Relaxed structures: Pt(111) on BeO(10−10) (wurtzite structure)

The metal film is strained to fit the substrate, and the learned potential PET-MAD placed it. DFT then relaxed the substrate's upper half and the film's two nearest planes, with the rest of the film rigid.

The strained film alone (48 Pt atoms), relaxed in r2SCAN+rVV10:
48
Lattice="2.6867 4.3624 0 -13.4334 8.7249 0 0 0 27.8294" pbc="T T F"
Pt -0.521 0.96 15.607
Pt -2.835 2.294 15.587
Pt -0.259 3.843 15.604
Pt -5.006 3.855 15.604
Pt -7.32 5.174 15.589
Pt -2.583 5.167 15.594
Pt -4.737 6.745 15.596
Pt -9.477 6.777 15.605
Pt -11.797 8.098 15.585
Pt -7.061 8.069 15.597
Pt -9.203 9.666 15.599
Pt -11.534 10.985 15.591
Pt 0.268 2.252 17.838
Pt -1.981 3.676 17.811
Pt -4.211 5.163 17.836
Pt 0.49 5.158 17.836
Pt -6.463 6.574 17.807
Pt -1.763 6.598 17.809
Pt -8.688 8.072 17.838
Pt -3.991 8.058 17.841
Pt -10.937 9.491 17.808
Pt -6.247 9.503 17.81
Pt -8.465 10.976 17.838
Pt -10.723 12.411 17.809
Pt -1.383 2.169 20.007
Pt -3.622 3.623 20.007
Pt 1.08 3.623 20.007
Pt -5.861 5.077 20.007
Pt -1.159 5.077 20.007
Pt -8.1 6.531 20.007
Pt -3.398 6.531 20.007
Pt -10.339 7.985 20.007
Pt -5.637 7.985 20.007
Pt -12.578 9.44 20.007
Pt -7.876 9.44 20.007
Pt -10.115 10.894 20.007
Pt -0.712 0.715 22.273
Pt -2.95 2.169 22.273
Pt -5.189 3.623 22.273
Pt -0.488 3.623 22.273
Pt -7.428 5.077 22.273
Pt -2.727 5.077 22.273
Pt -9.667 6.531 22.273
Pt -4.965 6.531 22.273
Pt -11.906 7.985 22.273
Pt -7.204 7.985 22.273
Pt -9.443 9.44 22.273
Pt -11.682 10.894 22.273

The substrate's slab alone (56 Be and 56 O atoms), relaxed in r2SCAN+rVV10:
112
Lattice="2.6867 4.3624 0 -13.4334 8.7249 0 0 0 27.8294" pbc="T T F"
O -2.688 2.053 5.5
O -0.001 2.053 5.5
O -8.061 6.415 5.5
O -5.374 6.415 5.5
O -2.688 6.415 5.5
O -10.748 10.778 5.5
O -8.061 10.778 5.5
Be -5.374 3.52 5.75
Be -2.687 3.52 5.75
Be 0 3.52 5.75
Be -10.747 7.883 5.75
Be -8.06 7.883 5.75
Be -5.374 7.883 5.75
Be -10.747 12.245 5.75
Be -1.344 1.495 6.079
Be -6.717 5.857 6.079
Be -4.031 5.857 6.079
Be -1.344 5.857 6.079
Be -12.091 10.22 6.079
Be -9.404 10.22 6.079
Be -6.717 10.22 6.079
O -4.031 4.211 6.15
O -1.344 4.211 6.15
O 1.342 4.211 6.15
O -12.091 8.573 6.15
O -9.404 8.573 6.15
O -6.718 8.573 6.15
O -4.031 8.573 6.15
O -1.343 1.653 7.819
Be -6.717 4.408 7.84
Be -4.03 4.408 7.84
Be -1.344 4.408 7.84
Be 1.343 4.408 7.84
O -6.717 6.016 7.819
O -4.03 6.016 7.819
O -1.343 6.016 7.819
Be -12.09 8.771 7.84
Be -9.404 8.771 7.84
Be -6.717 8.771 7.84
O -12.09 10.378 7.819
O -9.403 10.378 7.819
O -6.717 10.378 7.819
Be -2.687 2.186 8.544
Be 0 2.186 8.544
O -5.373 3.834 8.544
O -2.687 3.834 8.544
O 0 3.834 8.544
Be -8.06 6.549 8.544
Be -5.373 6.549 8.544
Be -2.687 6.549 8.544
O -10.747 8.196 8.544
O -8.06 8.196 8.544
O -5.373 8.196 8.544
Be -10.747 10.911 8.544
Be -8.06 10.911 8.544
O -10.747 12.559 8.544
Be -0.003 0.004 10.136
O -0.003 1.651 10.136
Be -5.376 4.367 10.136
Be -2.689 4.367 10.136
Be -0.003 4.367 10.136
O -8.063 6.013 10.136
O -5.376 6.013 10.136
O -2.689 6.013 10.136
O -0.003 6.013 10.136
Be -10.749 8.729 10.136
Be -8.063 8.729 10.136
Be -5.376 8.729 10.136
O -10.749 10.376 10.136
O -8.063 10.376 10.136
Be -1.346 2.225 10.828
Be 1.341 2.225 10.828
O -4.033 3.831 10.846
O -1.346 3.831 10.846
O 1.341 3.831 10.846
Be -9.406 6.587 10.828
Be -6.72 6.587 10.828
Be -4.033 6.587 10.828
Be -1.346 6.587 10.828
O -12.093 8.194 10.846
O -9.406 8.194 10.846
O -6.719 8.194 10.846
O -4.033 8.194 10.846
Be -9.406 10.95 10.828
O -1.347 2.026 12.523
O -9.407 6.389 12.523
O -6.72 6.389 12.523
O -4.034 6.389 12.523
O -1.347 6.389 12.523
O -12.094 10.751 12.523
O -9.407 10.751 12.523
Be -4.034 3.671 12.601
Be -1.347 3.671 12.601
Be 1.34 3.671 12.601
Be -12.094 8.033 12.601
Be -9.407 8.033 12.601
Be -6.72 8.033 12.601
Be -4.034 8.033 12.601
Be -0.004 1.335 12.916
Be -8.064 5.698 12.916
Be -5.377 5.698 12.916
Be -2.69 5.698 12.916
Be -0.004 5.698 12.916
Be -10.75 10.06 12.916
Be -8.064 10.06 12.916
O -5.377 4.232 13.167
O -2.69 4.232 13.167
O -0.004 4.232 13.167
O -10.75 8.594 13.167
O -8.064 8.594 13.167
O -5.377 8.594 13.167
O -10.75 12.957 13.167

The strained film alone (48 Pt atoms), relaxed in r2SCAN+rVV10:
48
Lattice="2.6867 4.3624 0 -13.4334 8.7249 0 0 0 27.8294" pbc="T T F"
Pt -0.536 0.7 15.453
Pt -2.775 2.154 15.453
Pt -5.014 3.608 15.453
Pt -0.312 3.609 15.453
Pt -7.253 5.063 15.453
Pt -2.551 5.063 15.453
Pt -9.492 6.517 15.453
Pt -4.79 6.517 15.453
Pt -11.731 7.971 15.453
Pt -7.029 7.971 15.453
Pt -9.268 9.425 15.453
Pt -11.507 10.879 15.453
Pt 0.269 2.079 17.674
Pt -1.97 3.533 17.674
Pt -4.209 4.987 17.674
Pt 0.493 4.987 17.674
Pt -6.448 6.442 17.674
Pt -1.746 6.442 17.674
Pt -8.687 7.896 17.674
Pt -3.985 7.896 17.674
Pt -10.926 9.35 17.674
Pt -6.224 9.35 17.674
Pt -8.463 10.804 17.674
Pt -10.702 12.258 17.674
Pt -1.36 2.034 19.86
Pt -3.599 3.488 19.86
Pt 1.103 3.488 19.86
Pt -5.838 4.942 19.86
Pt -1.136 4.942 19.86
Pt -8.077 6.397 19.86
Pt -3.375 6.397 19.86
Pt -10.315 7.851 19.86
Pt -5.614 7.851 19.86
Pt -12.554 9.305 19.86
Pt -7.853 9.305 19.86
Pt -10.092 10.759 19.86
Pt -0.688 0.58 22.127
Pt -2.927 2.034 22.127
Pt -5.166 3.488 22.127
Pt -0.464 3.488 22.127
Pt -7.405 4.942 22.127
Pt -2.703 4.942 22.127
Pt -9.644 6.397 22.127
Pt -4.942 6.397 22.127
Pt -11.883 7.851 22.127
Pt -7.181 7.851 22.127
Pt -9.42 9.305 22.127
Pt -11.659 10.759 22.127
